Relaxed surfaces of PtHg (P4/mmm)

Miller indices refer to the conventional cell with roughly a = 3.0 Å, c = 3.9 Å. A slab's termination, or an adsorbate's site, needn't be the most stable one. Unless it was free, the lattice is the bulk crystal's, which may come from another functional.

A (111) slab with H added as an adsorbate (1 H, 20 Hg and 20 Pt atoms), relaxed in RPBE with the first 22 atoms held:
41
Lattice="8.65 0 0 0 9.0363 0 0 0 23.7136" pbc="T T F"
Hg 2.163 6.168 5.684
Hg 6.488 6.168 5.684
Hg 0 8.716 6.459
Hg 4.325 8.716 6.459
Hg 0 3.28 6.737
Hg 4.325 3.28 6.737
Pt 2.163 1.453 7.323
Pt 6.488 1.453 7.323
Pt 0 5.989 7.351
Pt 4.325 5.989 7.351
Pt 0 1.273 8.888
Pt 4.325 1.273 8.888
Pt 2.163 5.781 8.868
Pt 6.488 5.781 8.868
Hg 2.163 3.155 9.657
Hg 6.488 3.155 9.657
Hg 0 7.673 9.657
Hg 4.325 7.673 9.657
Pt 2.163 0.378 10.607
Pt 6.488 0.378 10.607
Pt 0 4.896 10.607
Pt 4.325 4.896 10.607
Hg 6.469 6.691 11.522
Hg 8.52 2.149 11.673
Hg 4.493 2.221 11.791
Hg 2.171 6.682 11.822
Pt 2.169 4.015 12.305
Pt 0.098 8.49 12.432
Pt 4.205 8.55 12.442
Pt 6.578 4.093 12.466
Pt 2.098 1.231 13.291
Pt 6.47 8.112 13.879
Hg 4.598 5.974 14.034
Hg 8.363 6.077 14.08
Pt 0.288 3.416 14.167
Pt 3.799 3.346 14.37
H 2.534 2.115 14.678
Hg 8.371 0.764 14.995
Hg 4.663 0.714 15.091
Hg 6.417 3.312 15.294
Hg 1.949 4.542 16.215

A (111) slab with S added as an adsorbate (20 Hg, 20 Pt and 1 S atoms), relaxed in RPBE with the first 22 atoms held:
41
Lattice="8.65 0 0 0 9.0363 0 0 0 23.7136" pbc="T T F"
Hg 2.163 6.168 5.684
Hg 6.488 6.168 5.684
Hg 0 8.716 6.459
Hg 4.325 8.716 6.459
Hg 0 3.28 6.737
Hg 4.325 3.28 6.737
Pt 2.163 1.453 7.323
Pt 6.488 1.453 7.323
Pt 0 5.989 7.351
Pt 4.325 5.989 7.351
Pt 0 1.273 8.888
Pt 4.325 1.273 8.888
Pt 2.163 5.781 8.868
Pt 6.488 5.781 8.868
Hg 2.163 3.155 9.657
Hg 6.488 3.155 9.657
Hg 0 7.673 9.657
Hg 4.325 7.673 9.657
Pt 2.163 0.378 10.607
Pt 6.488 0.378 10.607
Pt 0 4.896 10.607
Pt 4.325 4.896 10.607
Hg 6.488 6.632 11.533
Hg 4.478 2.18 11.673
Hg 8.497 2.18 11.673
Hg 2.163 6.693 11.813
Pt 2.163 4.037 12.299
Pt 0.104 8.529 12.412
Pt 4.221 8.529 12.412
Pt 6.488 4.025 12.597
Pt 2.163 1.202 13.311
Pt 6.488 8.091 13.862
Hg 4.568 6.062 14.038
Hg 8.407 6.062 14.038
Pt 0.301 3.405 14.169
Pt 4.024 3.405 14.169
Hg 4.674 0.674 15.051
Hg 8.301 0.674 15.051
S 2.163 2.606 15.247
Hg 6.488 3.277 15.424
Hg 2.163 7.436 18.682

A (101) slab (4 Hg and 4 Pt atoms), relaxed in RPBE:
8
Lattice="3.0582 0 0 0 5.009 0 0 0 21.4862" pbc="T T F"
Hg 1.529 2.188 6.736
Pt 0 4.633 7.262
Hg 1.529 0.638 9.474
Pt 0 3.097 9.616
Pt 0 1.319 11.87
Hg 1.529 3.778 12.012
Pt 0 4.793 14.224
Hg 1.529 2.228 14.75

A (101) slab with H added as an adsorbate (1 H, 16 Hg and 16 Pt atoms), relaxed in RPBE with the first 16 atoms held:
33
Lattice="6.1165 5.009 0 -6.1165 5.009 0 0 0 21.4862" pbc="T T F"
Hg -1.529 2.188 5.486
Hg 1.529 2.188 5.486
Hg -1.529 7.197 5.486
Hg 1.529 7.197 5.486
Pt -3.058 4.633 6.012
Pt 0 4.633 6.012
Pt 3.058 4.633 6.012
Pt 0 9.642 6.012
Hg -4.587 5.647 8.224
Hg -1.529 5.647 8.224
Hg 1.529 5.647 8.224
Hg 4.587 5.647 8.224
Pt -3.058 3.097 8.366
Pt 0 3.097 8.366
Pt 3.058 3.097 8.366
Pt 0 8.106 8.366
Pt 0.028 1.331 10.606
Pt -3.086 6.34 10.606
Pt 0.018 6.392 10.627
Pt 3.04 6.392 10.627
Hg -1.542 3.792 10.726
Hg 1.529 3.829 10.709
Hg 4.6 3.792 10.726
Hg 1.529 8.754 11.243
Pt 0.054 4.829 12.96
Pt 3.004 4.829 12.96
Pt -2.673 5.056 13.018
Pt 5.731 5.056 13.018
Hg 1.529 2.219 13.306
Hg -1.898 2.383 13.645
Hg -1.16 7.392 13.645
H 1.529 5.278 13.737
Hg -4.587 4.13 14.874

A (101) slab with H added as an adsorbate (1 H, 16 Hg and 16 Pt atoms), relaxed in RPBE with the first 16 atoms held:
33
Lattice="6.1165 5.009 0 -6.1165 5.009 0 0 0 21.4862" pbc="T T F"
Hg -1.529 2.188 5.486
Hg 1.529 2.188 5.486
Hg -1.529 7.197 5.486
Hg 1.529 7.197 5.486
Pt -3.058 4.633 6.012
Pt 0 4.633 6.012
Pt 3.058 4.633 6.012
Pt 0 9.642 6.012
Hg -4.587 5.647 8.224
Hg -1.529 5.647 8.224
Hg 1.529 5.647 8.224
Hg 4.587 5.647 8.224
Pt -3.058 3.097 8.366
Pt 0 3.097 8.366
Pt 3.058 3.097 8.366
Pt 0 8.106 8.366
Pt 0 1.313 10.621
Pt 0 6.247 10.646
Pt -3.086 6.32 10.64
Pt 3.086 6.32 10.64
Hg -1.518 8.738 10.743
Hg 1.518 8.738 10.743
Hg -1.523 3.791 10.774
Hg 1.523 3.791 10.774
Pt -3.147 4.75 12.973
Pt 3.147 4.75 12.973
Pt 0 9.769 12.951
Pt 0 4.682 13.145
Hg -1.548 2.188 13.464
Hg 1.548 2.188 13.464
Hg -1.526 7.166 13.482
Hg 1.526 7.166 13.482
H 0 4.531 14.712

A (101) slab (16 Hg and 16 Pt atoms), relaxed in RPBE with the first 16 atoms held:
32
Lattice="6.1165 5.009 0 -6.1165 5.009 0 0 0 21.4862" pbc="T T F"
Hg -1.529 2.188 5.486
Hg 1.529 2.188 5.486
Hg -1.529 7.197 5.486
Hg 1.529 7.197 5.486
Pt -3.058 4.633 6.012
Pt 0 4.633 6.012
Pt 3.058 4.633 6.012
Pt 0 9.642 6.012
Hg -4.587 5.647 8.224
Hg -1.529 5.647 8.224
Hg 1.529 5.647 8.224
Hg 4.587 5.647 8.224
Pt -3.058 3.097 8.366
Pt 0 3.097 8.366
Pt 3.058 3.097 8.366
Pt 0 8.106 8.366
Pt 0 1.314 10.619
Pt -3.053 6.322 10.622
Pt 0 6.322 10.626
Pt 3.053 6.322 10.622
Hg -4.589 3.772 10.757
Hg -1.531 3.767 10.762
Hg 1.531 3.767 10.762
Hg 4.589 3.772 10.757
Pt -3.077 4.786 12.966
Pt 0 4.78 12.963
Pt 3.077 4.786 12.966
Pt 0 9.795 12.965
Hg -1.528 2.228 13.501
Hg 1.528 2.228 13.501
Hg -1.531 7.224 13.488
Hg 1.531 7.224 13.488

A (101) slab with S added as an adsorbate (16 Hg, 16 Pt and 1 S atoms), relaxed in RPBE with the first 16 atoms held:
33
Lattice="6.1165 5.009 0 -6.1165 5.009 0 0 0 21.4862" pbc="T T F"
Hg -1.529 2.188 5.486
Hg 1.529 2.188 5.486
Hg -1.529 7.197 5.486
Hg 1.529 7.197 5.486
Pt -3.058 4.633 6.012
Pt 0 4.633 6.012
Pt 3.058 4.633 6.012
Pt 0 9.642 6.012
Hg -4.587 5.647 8.224
Hg -1.529 5.647 8.224
Hg 1.529 5.647 8.224
Hg 4.587 5.647 8.224
Pt -3.058 3.097 8.366
Pt 0 3.097 8.366
Pt 3.058 3.097 8.366
Pt 0 8.106 8.366
Pt 0.034 1.318 10.608
Pt -3.092 6.327 10.608
Pt -0.009 6.342 10.622
Pt 3.067 6.342 10.622
Hg -1.525 3.774 10.713
Hg 4.583 3.774 10.713
Hg 1.529 3.761 10.816
Hg 1.529 8.726 11.1
Pt -0.028 4.871 12.975
Pt 3.086 4.871 12.975
Pt -2.743 5.017 12.986
Pt 5.801 5.017 12.986
Hg -1.832 2.381 13.611
Hg -1.226 7.39 13.611
Hg 1.529 1.975 13.721
S 1.529 4.451 14.594
Hg 1.529 8.68 14.69

A (101) slab with S added as an adsorbate (16 Hg, 16 Pt and 1 S atoms), relaxed in RPBE with the first 16 atoms held:
33
Lattice="6.1165 5.009 0 -6.1165 5.009 0 0 0 21.4862" pbc="T T F"
Hg -1.529 2.188 5.486
Hg 1.529 2.188 5.486
Hg -1.529 7.197 5.486
Hg 1.529 7.197 5.486
Pt -3.058 4.633 6.012
Pt 0 4.633 6.012
Pt 3.058 4.633 6.012
Pt 0 9.642 6.012
Hg -4.587 5.647 8.224
Hg -1.529 5.647 8.224
Hg 1.529 5.647 8.224
Hg 4.587 5.647 8.224
Pt -3.058 3.097 8.366
Pt 0 3.097 8.366
Pt 3.058 3.097 8.366
Pt 0 8.106 8.366
Pt 0.007 1.29 10.608
Pt -2.97 6.338 10.59
Pt -0.006 6.298 10.65
Pt 2.965 6.334 10.59
Hg -4.573 3.798 10.712
Hg 4.576 3.801 10.71
Hg -1.508 3.671 10.941
Hg 1.507 3.681 10.95
Pt -3.113 4.917 12.924
Pt 3.13 4.917 12.924
Pt 0.007 9.7 12.938
Pt -0.018 4.978 13.057
Hg -1.601 7.343 13.466
Hg 1.604 7.329 13.46
Hg -1.593 1.813 14.182
Hg 1.596 1.82 14.162
S 0 3.621 14.94

A (101) slab (16 Hg and 16 Pt atoms), relaxed in RPBE with the first 16 atoms held:
32
Lattice="6.1165 5.009 0 -6.1165 5.009 0 0 0 21.4862" pbc="T T F"
Hg -1.529 2.188 5.486
Hg 1.529 2.188 5.486
Hg -1.529 7.197 5.486
Hg 1.529 7.197 5.486
Pt -3.058 4.633 6.012
Pt 0 4.633 6.012
Pt 3.058 4.633 6.012
Pt 0 9.642 6.012
Hg -4.587 5.647 8.224
Hg -1.529 5.647 8.224
Hg 1.529 5.647 8.224
Hg 4.587 5.647 8.224
Pt -3.058 3.097 8.366
Pt 0 3.097 8.366
Pt 3.058 3.097 8.366
Pt 0 8.106 8.366
Pt 0.004 1.315 10.604
Pt -3.062 6.324 10.604
Pt 0.037 6.419 10.626
Pt 3.021 6.419 10.626
Hg 1.529 3.785 10.682
Hg -1.528 3.792 10.753
Hg 4.587 3.792 10.753
Hg -4.587 3.8 11.241
Pt 0.15 4.851 12.883
Pt 2.908 4.851 12.883
Pt -2.625 5.11 13.03
Pt 5.683 5.11 13.03
Hg 1.529 2.266 13.363
Hg -2.014 2.38 13.644
Hg -1.044 7.389 13.644
Hg -4.587 4.113 14.795
